Relaxed surfaces of ZnSnGa6As8 (F-43m)

Miller indices refer to the conventional cell with roughly a = 11.4 Å. A slab's termination, or an adsorbate's site, needn't be the most stable one. Unless it was free, the lattice is the bulk crystal's, which may come from another functional.

A (110) slab (24 As, 18 Ga, 3 Sn and 3 Zn atoms), relaxed in r2SCAN+rVV10:
48
Lattice="8.0563 0 0 0 11.3933 0 0 0 26.5806" pbc="T T F"
As 0 4.277 6.997
As 4.028 4.455 7.032
Ga 2.083 3.247 7.719
Ga 5.973 3.247 7.719
As 2.131 7.266 9.042
As 5.925 7.266 9.042
As 1.985 1.338 9.214
As 6.072 1.338 9.214
Sn 0 5.785 9.181
Ga 4.028 5.695 9.253
Zn 0 0.111 9.69
Ga 4.028 0.228 9.704
Ga 1.949 8.294 11.24
Ga 6.107 8.294 11.24
As 4.028 9.719 11.193
Ga 2.059 2.823 11.26
Ga 5.997 2.823 11.26
As 0 4.181 11.311
As 4.028 4.236 11.26
As 0 9.779 11.279
As 1.892 1.39 13.29
As 6.164 1.39 13.29
Zn 4.028 5.569 13.29
Ga 0 5.684 13.29
As 2.058 6.983 13.29
As 5.998 6.983 13.29
Ga 0 11.148 13.29
Sn 4.028 11.282 13.29
Ga 2.059 2.823 15.321
Ga 5.997 2.823 15.321
As 0 4.181 15.27
As 4.028 4.236 15.321
Ga 1.949 8.294 15.341
Ga 6.107 8.294 15.341
As 0 9.779 15.302
As 4.028 9.719 15.388
Zn 0 0.111 16.89
Ga 4.028 0.228 16.877
Ga 4.028 5.695 17.328
As 1.985 1.338 17.367
As 6.072 1.338 17.367
Sn 0 5.785 17.399
As 2.131 7.266 17.539
As 5.925 7.266 17.539
Ga 2.083 3.247 18.862
Ga 5.973 3.247 18.862
As 4.028 4.455 19.548
As 0 4.277 19.584

A (331) slab (32 As, 24 Ga, 4 Sn and 4 Zn atoms), relaxed in r2SCAN+rVV10 with the first 28 atoms held:
64
Lattice="8.0563 0 0 4.0281 17.5582 0 0 0 23.8651" pbc="T T F"
As 1.975 1.359 9.848
As 6.082 1.359 9.848
Ga 4.028 0.095 10.146
Zn 0 0 10.168
Ga 6.111 8.795 10.235
Ga 10.001 8.795 10.235
As 6.15 13.474 11.131
As 9.962 13.474 11.131
As 4.028 4.657 11.18
As 8.056 4.571 11.271
Ga 2.083 3.219 11.408
Ga 5.973 3.219 11.408
Ga 8.056 11.919 11.498
Sn 4.028 12.014 11.475
As 8.056 16.535 12.368
As 4.028 16.652 12.411
As 2.053 7.828 12.462
As 6.003 7.828 12.462
Zn 4.028 6.469 12.782
Ga 8.056 6.564 12.76
Ga 5.973 15.264 12.849
Ga 10.139 15.264 12.849
As 1.906 2.385 13.745
As 6.15 2.385 13.745
As 8.056 11.126 13.794
As 4.028 11.04 13.885
Ga 6.111 9.687 14.022
Ga 10.001 9.687 14.022
As 8.056 3.8 7.04
As 6.052 12.64 6.987
As 10.06 12.64 6.987
As 4.028 3.966 7.073
Zn 8.056 11.611 7.891
Ga 4.028 11.726 7.912
Ga 2.068 2.908 7.98
Ga 5.988 2.908 7.98
As 2.112 7.19 8.383
As 5.944 7.19 8.383
As 8.056 15.929 8.394
Ga 6.177 14.374 8.677
Ga 9.936 14.374 8.677
Sn 8.056 5.738 8.844
Ga 4.028 5.706 8.898
As 4.028 15.495 9.002
As 4.028 10.08 9.774
As 8.056 10.203 9.829
Ga 8.056 0.842 14.161
Sn 4.028 0.912 14.156
Ga 2.01 4.462 14.973
Ga 6.046 4.462 14.973
Zn 8.056 13.101 15.025
Ga 4.028 13.155 14.988
As 8.056 5.758 15.14
As 6.059 14.379 15.218
As 10.054 14.379 15.218
As 4.028 5.693 15.304
Ga 4.028 8.029 16.264
Ga 5.979 16.537 16.272
Ga 10.134 16.537 16.272
As 6.077 9.213 16.446
As 10.036 9.213 16.446
As 8.056 0.352 16.615
As 4.028 0.196 16.708
Sn 8.056 7.553 17.239

A (211) slab (40 As, 30 Ga, 5 Sn and 5 Zn atoms), relaxed in r2SCAN+rVV10 with the first 32 atoms held:
80
Lattice="8.0563 0 0 0 19.7337 0 0 0 24.8649" pbc="T T F"
As 2.122 17.311 10.646
As 5.934 17.311 10.646
Ga 1.945 0.056 10.748
Ga 6.111 0.056 10.748
As 1.975 7.384 10.731
As 6.082 7.384 10.731
Ga 2.083 9.811 10.668
Ga 5.973 9.811 10.668
Ga 4.028 6.634 11.791
As 4.028 13.962 11.825
As 0 4.159 11.871
Zn 0 6.578 11.871
As 0 13.846 11.871
Sn 0 16.445 11.871
As 4.028 4.155 11.996
Ga 4.028 16.388 11.951
Ga 1.945 3.233 12.994
Ga 6.111 3.233 12.994
As 1.906 10.733 12.971
As 6.15 10.733 12.971
As 2.053 0.806 13.057
As 6.003 0.806 13.057
Ga 2.083 13.212 13.074
Ga 5.973 13.212 13.074
Ga 0 0.056 14.117
Zn 4.028 0 14.197
As 4.028 7.268 14.197
As 0 7.384 14.151
Sn 4.028 9.867 14.197
As 4.028 17.315 14.197
Ga 0 9.811 14.276
As 0 17.311 14.321
As 0 17.084 6.891
As 4.028 7.174 6.953
As 0 7.357 7.031
As 4.028 16.923 6.951
Sn 0 9.979 7.063
Zn 0 19.104 7.93
Ga 4.028 18.932 7.976
As 1.888 4.16 8.076
As 6.168 4.16 8.076
Ga 4.028 9.109 8.113
As 1.993 13.865 8.185
As 6.063 13.865 8.185
Ga 1.899 16.273 8.248
Ga 6.157 16.273 8.248
Ga 1.944 6.628 8.355
Ga 6.112 6.628 8.355
Sn 4.028 3.582 9.388
Ga 0 13.236 9.39
Zn 4.028 13.469 9.375
Ga 0 3.523 9.496
As 0 0.997 9.592
As 4.028 10.891 9.628
As 4.028 0.872 9.651
As 0 10.74 9.666
As 1.961 4.13 15.354
As 6.095 4.13 15.354
Ga 2.032 6.62 15.413
Ga 6.024 6.62 15.413
As 1.94 14.049 15.45
As 6.117 14.049 15.45
Ga 2.02 16.556 15.451
Ga 6.036 16.556 15.451
Ga 4.028 3.121 16.075
Ga 4.028 13.192 16.098
Zn 0 12.876 16.201
As 0 1.047 16.428
As 4.028 0.738 16.668
As 0 10.515 16.706
As 4.028 10.845 16.733
Sn 0 3.635 17.166
Ga 2.114 9.415 17.221
Ga 5.942 9.415 17.221
Ga 1.856 19.443 17.162
Ga 6.2 19.443 17.162
As 2.766 7.208 17.788
As 5.29 7.208 17.788
As 1.271 17.206 17.784
As 6.785 17.206 17.784

A (511) slab (40 As, 30 Ga, 5 Sn and 5 Zn atoms), relaxed in r2SCAN+rVV10 with the first 27 atoms held:
80
Lattice="8.0563 0 0 -4.0281 20.9308 0 0 0 25.0721" pbc="T T F"
As 4.028 10.898 11.235
As 1.975 0.38 11.278
As 6.082 0.38 11.278
As 0 10.936 11.354
Ga 2.083 6.656 11.544
Ga 5.973 6.656 11.544
Sn 0 17.055 11.525
Ga 4.028 17.028 11.619
As 1.906 4.284 12.274
As 6.15 4.284 12.274
As 4.028 14.699 12.31
As 0 14.604 12.392
Ga 4.028 0.027 12.528
Zn 0 0 12.622
Ga 2.083 10.399 12.603
Ga 5.973 10.399 12.603
As 4.028 18.651 13.428
As 1.975 8.132 13.471
As 6.082 8.132 13.471
As 0 18.688 13.547
Sn 4.028 3.876 13.718
Ga -2.083 14.408 13.737
Ga 2.083 14.408 13.737
Ga 0 3.85 13.812
As 0 1.52 14.503
As -1.906 12.037 14.467
As 1.906 12.037 14.467
Sn 7.338 1.296 7.3
As 2.12 9.522 7.717
As 5.919 9.541 7.714
Ga 1.234 11.742 7.709
Ga -1.236 11.757 7.711
As -0.027 19.866 7.749
Ga 4.677 1.187 7.786
As 4.054 19.817 7.84
Ga -0.915 5.291 8.529
Zn 4.712 5.362 8.609
Ga -1.254 15.802 8.709
Ga 1.198 15.77 8.68
As 3.967 3.122 9.012
As -2.103 13.583 9.034
As 2.108 13.578 9.015
As 0.043 3.095 9.075
Ga -1.98 19.991 9.232
Sn -0.013 9.274 9.265
Ga 4.023 9.441 9.292
Ga 1.984 19.886 9.269
As 4.014 7.074 10.098
As 2.163 17.509 10.059
As -2.163 17.574 10.062
As 0.02 6.847 10.207
Ga 2.041 2.635 10.446
Ga 6.003 2.645 10.429
Ga 0.008 13.193 10.385
Zn 4.025 13.174 10.472
As 4.027 1.45 14.446
Ga 3.99 8.022 14.779
Ga -2.042 18.368 14.848
Zn 0.029 7.847 14.915
Ga 2.041 18.254 14.904
As -1.874 16.035 15.557
As -0.009 5.411 15.736
As 4.025 5.665 15.662
As 2.034 15.85 15.74
Ga 2.088 1.118 15.898
Ga 5.965 1.098 15.891
Sn 4.029 11.62 15.966
Ga -0.002 11.608 16.06
Ga 4.218 15.072 16.53
Ga 2.094 4.487 16.622
Ga 5.951 4.472 16.616
As 0.799 9.332 16.724
Zn -0.025 14.915 16.664
As -1.285 19.78 16.733
As 1.267 19.761 16.73
As 3.271 9.231 16.85
As 2.763 2.579 17.863
As 5.283 2.566 17.858
As -0.742 13.045 17.955
As 4.808 13.205 17.963

A (531) slab (48 As, 36 Ga, 6 Sn and 6 Zn atoms), relaxed in r2SCAN+rVV10 with the first 34 atoms held:
96
Lattice="13.9539 0 0 -2.3256 13.7587 0 0 0 25.2785" pbc="T T F"
As 2.326 3.868 10.435
Zn 6.977 3.538 11.041
Ga -0.08 3.565 10.992
Ga 5.774 10.33 11.058
Ga -1.203 10.451 11.124
As 4.776 12.6 11.243
As 11.628 12.602 11.239
As 5.837 5.658 11.277
As 12.814 5.727 11.315
Ga 10.505 5.273 11.922
Ga 3.528 5.394 11.988
Sn 2.326 12.186 12.004
Ga 9.382 12.159 12.054
As 10.403 0.516 12.154
As 3.426 0.706 12.258
As 2.28 7.461 12.259
As 9.303 7.406 12.361
Ga 6.897 7.103 12.917
Ga 1.123 0.109 12.983
Ga 8.1 0.23 13.049
Zn 0 7.076 12.967
As 0.125 2.38 13.169
As 6.977 2.382 13.165
As -1.14 9.196 13.203
As 5.837 9.265 13.241
Ga 3.528 8.811 13.847
Sn 11.628 1.966 13.93
Ga 10.505 8.932 13.913
Ga 4.731 1.939 13.979
As 3.426 4.054 14.08
As 10.403 4.244 14.183
As 9.257 10.999 14.185
As 2.326 10.944 14.287
Ga -0.08 10.641 14.843
As 4.447 5.549 7.147
As 3.521 12.608 7.111
As 10.402 12.642 7.095
As 11.726 5.694 7.179
Ga 13.244 3.937 7.838
Zn 4.22 10.571 7.899
Ga 5.218 3.55 7.995
As 8.07 7.168 8.005
Ga 11.121 10.706 8.012
As 2.344 0.559 8.1
As 9.321 0.598 8.117
Sn 1.914 5.028 8.108
As 1.135 7.529 8.182
Ga 1.496 12.484 8.425
Ga 8.394 12.456 8.443
Ga 9.7 5.364 8.471
Ga 4.797 13.656 8.959
Ga 5.831 6.685 9.057
Ga -1.01 6.785 9.07
Zn -2.132 13.726 9.058
As 12.856 2.074 9.32
As 4.682 8.874 9.392
As 11.679 8.952 9.451
As 5.832 1.972 9.552
Ga 3.37 1.664 9.992
Ga 10.476 1.782 9.959
Sn 9.119 8.501 10.009
Ga 2.319 8.505 10.069
As 1.109 10.732 10.155
As 9.281 3.882 10.306
As 8.073 10.897 10.307
Ga 8.152 3.689 14.881
Zn 6.995 10.545 15.033
Ga 1.104 3.764 15.071
As 7.057 5.916 15.072
As -0.19 5.889 15.169
As 5.737 12.683 15.175
As -1.136 12.816 15.165
Ga 10.595 12.05 15.942
Sn 4.678 5.312 16.002
Ga 11.416 5.527 16.023
As 3.433 7.583 16.013
Ga 3.4 12.388 15.983
As 11.697 0.517 16.138
As 10.439 7.806 16.124
As 4.594 0.829 16.187
Ga 9.299 0.651 16.286
Ga 1.025 7.616 16.309
Ga 8.004 7.75 16.411
Zn 2.083 0.869 16.514
Ga 12.589 2.514 17.217
As 8.561 2.763 17.156
Ga 4.546 9.367 17.204
As 0.486 9.787 17.173
As 1.037 2.861 17.344
Ga 5.781 2.603 17.387
As 6.933 9.646 17.375
As 10.766 3.989 17.92
As 2.765 10.881 17.866
As 10.641 11.529 18.236
Sn 11.535 9.17 18.342
As 4.867 4.461 18.398

A (511) slab (40 As, 30 Ga, 5 Sn and 5 Zn atoms), relaxed in r2SCAN+rVV10 with the first 28 atoms held:
80
Lattice="8.0563 0 0 -4.0281 20.9308 0 0 0 25.2861" pbc="T T F"
Ga 0 5.453 10.625
Zn 4.028 5.426 10.719
Ga -1.945 15.825 10.7
Ga 1.945 15.825 10.7
As 4.028 3.146 11.525
As 0 3.184 11.644
As -2.053 13.559 11.568
As 2.053 13.559 11.568
Sn 0 9.303 11.815
Ga -1.945 19.834 11.834
Ga 1.945 19.834 11.834
Ga 4.028 9.276 11.909
As 4.028 6.947 12.6
As -2.122 17.463 12.564
As 2.122 17.463 12.564
As 0 6.852 12.682
Ga 0 13.205 12.818
Ga 2.083 2.647 12.893
Ga 5.973 2.647 12.893
Zn 4.028 13.179 12.912
As 4.028 10.898 13.718
As 1.975 0.38 13.761
As 6.082 0.38 13.761
As 0 10.936 13.837
Ga 2.083 6.656 14.027
Ga 5.973 6.656 14.027
Sn 0 17.055 14.008
Ga 4.028 17.028 14.102
Sn 3.7 14.328 7.062
As 0.022 9.53 7.231
As 4.035 9.502 7.217
Ga 1.032 14.096 7.86
As 2.117 1.899 8.034
As 5.947 1.904 8.064
Ga 1.253 4.16 8.072
Ga 6.802 4.167 8.086
As -0.018 11.843 8.324
As 3.995 11.838 8.314
Ga 2.01 8.491 8.366
Ga 6.072 8.524 8.386
Ga -3.104 18.252 8.876
Zn -0.634 18.376 8.961
As 0.022 16.053 9.194
As 2.084 6.073 9.292
As 5.98 6.092 9.299
As 3.986 16.024 9.307
Sn 0.017 1.498 9.543
Ga 4.018 1.67 9.577
Ga -2.044 12.002 9.719
Ga 2.017 11.917 9.787
As 0.01 20.205 10.381
As 2.129 9.641 10.514
As 5.922 9.709 10.512
As 4.018 19.978 10.488
As 6.058 4.334 14.686
As 1.933 4.215 14.838
As 0 14.622 14.762
As 4.033 14.659 14.959
Ga 4.068 0.314 15.065
Zn 8.011 0.124 15.22
Ga -2.046 10.734 15.194
Ga 2.048 10.735 15.196
Ga -0.131 3.354 15.855
As 2.215 8.161 16.015
As 5.875 8.173 16.007
As 4.037 18.615 16.027
As 0.006 18.873 15.959
Sn 4.095 3.975 16.349
Ga -1.905 14.271 16.267
Ga 1.911 14.272 16.261
Zn 0.015 7.7 16.492
Ga 4.055 6.734 16.758
Ga -1.921 17.686 16.916
Ga 1.936 17.685 16.914
As 4.75 1.532 17.207
As 7.262 1.537 17.212
As -1.28 12.009 17.161
As 1.283 12.012 17.162
As -1.25 15.796 18.186
As 1.264 15.796 18.185

A (100) slab (16 As, 12 Ga, 2 Sn and 2 Zn atoms), relaxed in r2SCAN+rVV10:
32
Lattice="8.0563 0 0 0 8.0563 0 0 0 25.6733" pbc="T T F"
Ga 6.135 1.855 8.33
Ga 1.921 6.201 8.33
As 2.039 0.395 8.415
As 1.875 3.878 8.418
As 6.181 4.179 8.418
As 6.017 7.661 8.415
Zn 0 0 9.896
Ga 4.028 0 9.876
Sn 4.028 4.028 9.968
Ga 0 4.028 10.119
As 8.048 1.951 11.391
As 0.008 6.105 11.391
As 4.024 1.901 11.484
As 4.032 6.155 11.484
Ga 1.943 2.069 12.835
Ga 6.097 2.085 12.839
Ga 1.959 5.971 12.839
Ga 6.114 5.987 12.835
As 5.929 0.004 14.189
As 2.127 8.052 14.189
As 2.077 4.02 14.282
As 5.979 4.036 14.282
Ga 0 4.028 15.554
Sn 0 0 15.706
Ga 4.028 0 15.798
Zn 4.028 4.028 15.777
As 4.423 1.989 17.259
Ga 2.173 2.107 17.343
As 7.906 2.153 17.255
As 0.151 5.903 17.255
Ga 5.883 5.949 17.343
As 3.633 6.067 17.259

A (311) slab (48 As, 36 Ga, 6 Sn and 6 Zn atoms), relaxed in r2SCAN+rVV10 with the first 40 atoms held:
96
Lattice="13.9539 0 0 4.6513 15.4266 0 0 0 24.5856" pbc="T T F"
Ga 8.18 1.741 10.575
Ga 10.505 9.454 10.575
Ga 1.203 1.669 10.693
Zn 9.303 5.61 10.663
Ga 2.405 5.658 10.693
Ga 3.528 9.382 10.693
Zn 11.628 13.323 10.663
Ga 4.731 13.371 10.693
As 12.853 2.548 11.024
As 13.954 6.198 11.024
As 15.179 10.262 11.024
As 16.279 13.911 11.024
As 7.022 6.297 11.084
As 9.348 14.01 11.084
As 5.877 2.435 11.208
As 8.202 10.149 11.208
Ga 4.572 0.653 12.352
Sn 11.628 0.701 12.381
Ga 5.774 4.642 12.352
Ga 6.897 8.366 12.352
Sn 13.954 8.414 12.381
Ga 8.1 12.355 12.352
Ga 12.751 4.57 12.469
Ga 15.077 12.283 12.469
As 2.326 1.444 12.836
As 9.178 1.44 12.834
As 3.466 5.225 12.836
As 10.443 5.266 12.768
As 4.651 9.157 12.836
As 11.503 9.153 12.834
As 5.791 12.938 12.836
As 12.768 12.979 12.768
Ga 3.528 7.351 14.01
Ga 5.854 15.064 14.01
Zn 2.326 3.506 14.099
Ga 9.382 3.554 14.128
Ga 10.505 7.279 14.128
Zn 4.651 11.219 14.099
Ga 11.708 11.267 14.128
Ga 12.831 14.992 14.128
As 11.431 0.784 7.319
As 13.744 8.441 7.315
As 4.505 0.65 7.363
As 5.75 4.686 7.391
As 6.953 8.297 7.359
As 8.156 12.401 7.352
As 14.738 12.379 7.443
Ga 10.008 10.887 7.721
Ga 6.856 0.879 7.797
Ga 7.623 3.241 7.829
As 13.642 4.278 7.843
Ga 9.335 8.469 7.752
Zn 13.547 0.171 7.937
Zn 15.865 7.842 7.928
Ga 16.834 11.72 7.986
Ga 11.782 2.758 8.782
Sn 4.456 2.867 8.813
Ga 12.969 6.59 8.782
Ga 13.89 10.37 8.827
Sn 7.096 10.481 8.787
Ga 15.126 14.527 8.826
Ga 6.026 6.603 8.896
Ga 8.356 14.329 8.885
As 1.845 3.656 9.344
As 9.453 3.552 9.371
As 10.595 7.227 9.374
As 3.652 7.333 9.36
As 11.691 11.265 9.411
As 5.973 15.026 9.363
As 12.792 15.012 9.396
As 4.641 11.221 9.461
As 7.079 4.281 14.428
As 9.39 11.892 14.365
As 5.796 0.446 14.491
As 14.037 4.172 14.516
As 8.067 8.061 14.532
As 16.258 11.907 14.621
As 12.756 0.366 14.777
As 15.07 8.072 14.756
Ga 5.424 2.77 15.295
Ga 7.753 10.358 15.28
Ga 12.328 2.755 15.419
Ga 13.415 6.31 15.412
Ga 14.56 10.399 15.473
Ga 15.704 14.099 15.495
Sn 9.426 13.926 15.993
As 4.229 6.357 16.206
As 3.591 3.919 16.269
Sn 6.951 6.219 16.309
As 6.008 11.639 16.258
As 6.709 14.049 16.281
As 10.486 3.924 16.392
As 11.23 6.356 16.385
As 13.706 15.017 16.45
As 12.406 10.729 16.453
Ga 12.118 13.151 16.622

A (210) slab (40 As, 30 Ga, 5 Sn and 5 Zn atoms), relaxed in r2SCAN+rVV10 with the first 44 atoms held:
80
Lattice="11.3933 0 0 -5.6966 12.7381 0 0 0 29.3911" pbc="T T F"
As 7.197 6.972 11.408
As 9.893 0.534 11.545
As 4.3 0.674 11.499
As 1.396 7.018 11.548
Ga 2.848 5.139 12.061
Ga -0.098 11.464 12.148
Ga 5.794 11.464 12.148
Ga 8.545 5.052 12.235
As 7.093 3.172 12.747
As -1.396 9.516 12.797
As 4.196 9.656 12.751
As 1.501 3.219 12.887
Ga 2.848 1.187 13.378
Zn 0 7.643 13.422
Sn 5.697 7.643 13.422
Ga 8.545 1.361 13.465
As -1.396 5.77 14.046
As 1.501 12.067 13.956
As 4.196 5.63 14.093
As -4.3 12.114 14.096
Ga -2.848 10.234 14.608
Ga -0.098 3.821 14.696
Ga 5.794 3.821 14.696
Ga 2.848 10.147 14.783
As 9.997 1.873 15.345
As 4.196 2.013 15.298
As 1.396 8.267 15.295
As 7.197 8.314 15.435
Ga 8.545 6.282 15.926
Zn 0 0 15.969
Sn 5.697 0 15.969
Ga 2.848 6.456 16.013
As 1.501 4.424 16.504
As 7.093 4.471 16.644
As -1.501 10.725 16.64
As 4.3 10.865 16.594
Ga 8.545 2.591 17.156
Ga 0.098 8.917 17.243
Ga 5.599 8.917 17.243
Ga 2.848 2.504 17.33
As 1.396 0.624 17.843
As -1.501 7.109 17.846
As 4.3 6.969 17.893
As 7.197 0.671 17.983
As 0.977 5.545 7.474
Ga 1.967 7.623 7.933
As 1.205 1.883 8.674
Ga 2.322 4.015 8.683
As -1.792 8.036 8.81
As 4.138 8.254 8.82
Sn 0.298 9.459 8.82
Zn 5.496 10.108 9.037
Ga -0.157 6.263 9.699
Ga 5.359 6.539 9.936
Ga 2.51 0.391 9.967
As 4.244 4.444 10.079
As -1.758 4.456 10.085
As -4.121 10.919 10.233
As 1.559 11.125 10.273
Sn -0.132 2.599 10.925
Ga -2.726 8.945 10.861
Ga 2.729 8.975 10.913
Zn 5.429 2.714 11.187
Zn 5.389 4.906 18.204
Sn -0.17 5.001 18.493
Ga -3.084 11.359 18.492
Ga 2.951 11.229 18.587
As 9.669 3.039 19.3
As 4.26 3.136 19.3
Ga 2.392 7.525 19.301
As 1.239 9.62 19.319
Ga 5.241 0.931 19.395
As 6.55 9.87 19.384
Ga -0.198 1.109 19.619
As 4.808 11.516 20.228
As -1.428 11.753 20.458
Ga 2.259 3.66 20.591
As 1.233 5.823 20.606
Ga 2.591 0.504 21.117
As 0.99 2.003 21.796

A (210) slab (56 As, 42 Ga, 7 Sn and 7 Zn atoms), relaxed in r2SCAN+rVV10 with the first 44 atoms held:
112
Lattice="11.3933 0 0 -5.6966 12.7381 0 0 0 34.4863" pbc="T T F"
As -1.396 5.77 14.046
As 1.501 12.067 13.956
As 4.196 5.63 14.093
As -4.3 12.114 14.096
Ga -2.848 10.234 14.608
Ga -0.098 3.821 14.696
Ga 5.794 3.821 14.696
Ga 2.848 10.147 14.783
As 9.997 1.873 15.345
As 4.196 2.013 15.298
As 1.396 8.267 15.295
As 7.197 8.314 15.435
Ga 8.545 6.282 15.926
Zn 0 0 15.969
Sn 5.697 0 15.969
Ga 2.848 6.456 16.013
As 1.501 4.424 16.504
As 7.093 4.471 16.644
As -1.501 10.725 16.64
As 4.3 10.865 16.594
Ga 8.545 2.591 17.156
Ga 0.098 8.917 17.243
Ga 5.599 8.917 17.243
Ga 2.848 2.504 17.33
As 1.396 0.624 17.843
As -1.501 7.109 17.846
As 4.3 6.969 17.893
As 7.197 0.671 17.983
Sn 0 5.095 18.517
Zn 5.697 5.095 18.517
Ga 2.848 11.377 18.473
Ga -2.848 11.552 18.561
As 4.3 3.222 19.141
As -4.196 9.519 19.051
As 9.893 3.082 19.188
As 1.396 9.566 19.191
Ga 2.848 7.686 19.703
Ga 0.098 1.274 19.791
Ga 5.599 1.274 19.791
Ga -2.848 7.599 19.878
As 7.093 5.72 20.39
As -1.396 12.064 20.44
As 4.196 12.204 20.393
As 1.501 5.766 20.53
As 1.053 5.524 7.448
Ga 1.989 7.631 7.918
Sn 0.278 9.507 8.637
As 1.291 1.873 8.658
Ga 2.385 4.027 8.727
As -1.81 8.052 8.798
As 4.172 8.217 8.842
Zn 5.538 10.066 9.067
Ga -0.171 6.264 9.596
Ga 2.563 0.367 9.981
As -1.741 4.436 10.003
Ga 5.381 6.513 10.002
As 4.256 4.426 10.196
As 1.593 11.057 10.207
As -4.171 10.954 10.338
Sn -0.155 2.539 10.831
Ga 2.72 8.933 10.894
Ga -2.725 8.986 10.856
As 9.737 0.476 11.332
Zn 5.488 2.67 11.264
As 7.246 6.997 11.44
As 4.347 0.613 11.518
As 1.334 6.993 11.459
Ga 2.77 5.147 12.128
Ga 0.018 11.357 12.09
Ga 8.67 5.01 12.163
Ga 5.669 11.629 12.209
As 4.198 9.673 12.741
As 1.441 3.193 12.827
As 7.191 3.179 12.79
As -1.387 9.511 12.796
Ga 2.825 1.215 13.411
Ga 8.649 1.282 13.401
Zn 0.016 7.624 13.421
Sn 5.682 7.66 13.449
Ga 2.956 3.808 21.108
Ga 8.537 3.917 21.104
Sn 5.683 10.136 21.1
Zn 0.004 10.207 21.064
As 7.119 1.952 21.638
As -1.423 8.34 21.601
As 1.492 1.905 21.69
As 4.174 8.1 21.75
Ga 2.927 0.024 22.348
Ga 8.505 0.052 22.337
Ga 5.762 6.24 22.416
Ga -0.006 6.553 22.404
As 1.467 10.891 22.853
As -1.362 4.533 22.976
As 4.035 4.612 23.144
As -4.084 10.744 23.091
Zn -0.235 2.459 23.206
Ga 2.67 8.906 23.58
Sn 5.489 2.512 23.678
Ga -2.695 8.607 23.657
As 10.015 0.63 24.265
Ga 8.143 4.961 24.413
As 6.97 7.039 24.432
Ga 5.333 11.171 24.442
As 4.025 0.479 24.469
As 0.923 7.43 24.524
Ga -0.087 11.33 24.681
As -0.852 9.027 25.287
As 4.359 9.258 25.522
Ga 8.063 1.104 25.629
As 7.01 3.256 25.724
Ga 2.703 10.73 26.226
As 1.084 12.214 26.871

A (210) slab (56 As, 42 Ga, 7 Sn and 7 Zn atoms), relaxed in r2SCAN+rVV10 with the first 44 atoms held:
112
Lattice="11.3933 0 0 -5.6966 12.7381 0 0 0 34.4863" pbc="T T F"
As -1.396 5.77 14.046
As 1.501 12.067 13.956
As 4.196 5.63 14.093
As -4.3 12.114 14.096
Ga -2.848 10.234 14.608
Ga -0.098 3.821 14.696
Ga 5.794 3.821 14.696
Ga 2.848 10.147 14.783
As 9.997 1.873 15.345
As 4.196 2.013 15.298
As 1.396 8.267 15.295
As 7.197 8.314 15.435
Ga 8.545 6.282 15.926
Zn 0 0 15.969
Sn 5.697 0 15.969
Ga 2.848 6.456 16.013
As 1.501 4.424 16.504
As 7.093 4.471 16.644
As -1.501 10.725 16.64
As 4.3 10.865 16.594
Ga 8.545 2.591 17.156
Ga 0.098 8.917 17.243
Ga 5.599 8.917 17.243
Ga 2.848 2.504 17.33
As 1.396 0.624 17.843
As -1.501 7.109 17.846
As 4.3 6.969 17.893
As 7.197 0.671 17.983
Sn 0 5.095 18.517
Zn 5.697 5.095 18.517
Ga 2.848 11.377 18.473
Ga -2.848 11.552 18.561
As 4.3 3.222 19.141
As -4.196 9.519 19.051
As 9.893 3.082 19.188
As 1.396 9.566 19.191
Ga 2.848 7.686 19.703
Ga 0.098 1.274 19.791
Ga 5.599 1.274 19.791
Ga -2.848 7.599 19.878
As 7.093 5.72 20.39
As -1.396 12.064 20.44
As 4.196 12.204 20.393
As 1.501 5.766 20.53
As 1.048 5.53 7.453
Ga 1.968 7.649 7.917
Sn 0.263 9.563 8.555
As 1.291 1.877 8.663
Ga 2.38 4.036 8.731
As -1.802 8.055 8.803
As 4.161 8.217 8.839
Zn 5.537 10.056 9.072
Ga -0.181 6.27 9.594
Ga 2.559 0.367 9.986
As -1.743 4.432 10.006
Ga 5.376 6.52 9.998
As 4.255 4.428 10.2
As 1.588 11.05 10.203
As -4.172 10.952 10.341
Sn -0.155 2.54 10.835
Ga 2.707 8.936 10.887
Ga -2.718 8.988 10.853
As 9.738 0.478 11.335
Zn 5.483 2.67 11.267
As 7.245 6.999 11.439
As 4.347 0.609 11.521
As 1.33 6.993 11.456
Ga 2.767 5.151 12.127
Ga 0.02 11.35 12.083
Ga 8.665 5.011 12.161
Ga 5.665 11.625 12.211
As 4.194 9.669 12.744
As 1.442 3.196 12.831
As 7.19 3.178 12.793
As -1.387 9.51 12.801
Ga 2.824 1.215 13.408
Ga 8.649 1.281 13.399
Zn 0.017 7.623 13.417
Sn 5.683 7.66 13.447
Ga 2.956 3.807 21.106
Ga 8.536 3.916 21.101
Sn 5.681 10.135 21.097
Zn 0.005 10.21 21.063
As 7.12 1.952 21.64
As -1.419 8.34 21.601
As 1.494 1.903 21.691
As 4.174 8.099 21.752
Ga 2.93 0.024 22.346
Ga 8.51 0.055 22.336
Ga 5.757 6.234 22.412
Ga -0.016 6.539 22.398
As 1.471 10.893 22.853
As -1.364 4.525 22.98
As 4.032 4.61 23.147
As -4.084 10.744 23.09
Zn -0.228 2.456 23.21
Ga -2.72 8.596 23.643
Ga 2.681 8.914 23.585
Sn 5.491 2.513 23.678
As 10.02 0.628 24.27
Ga 8.143 4.958 24.415
As 6.961 7.032 24.434
Ga 5.337 11.168 24.447
As 4.023 0.482 24.472
As 0.916 7.444 24.512
Ga -0.071 11.353 24.685
As -0.844 9.034 25.241
As 4.363 9.255 25.53
Ga 8.07 1.106 25.63
As 7.01 3.255 25.729
Ga 2.709 10.725 26.238
As 1.091 12.215 26.875
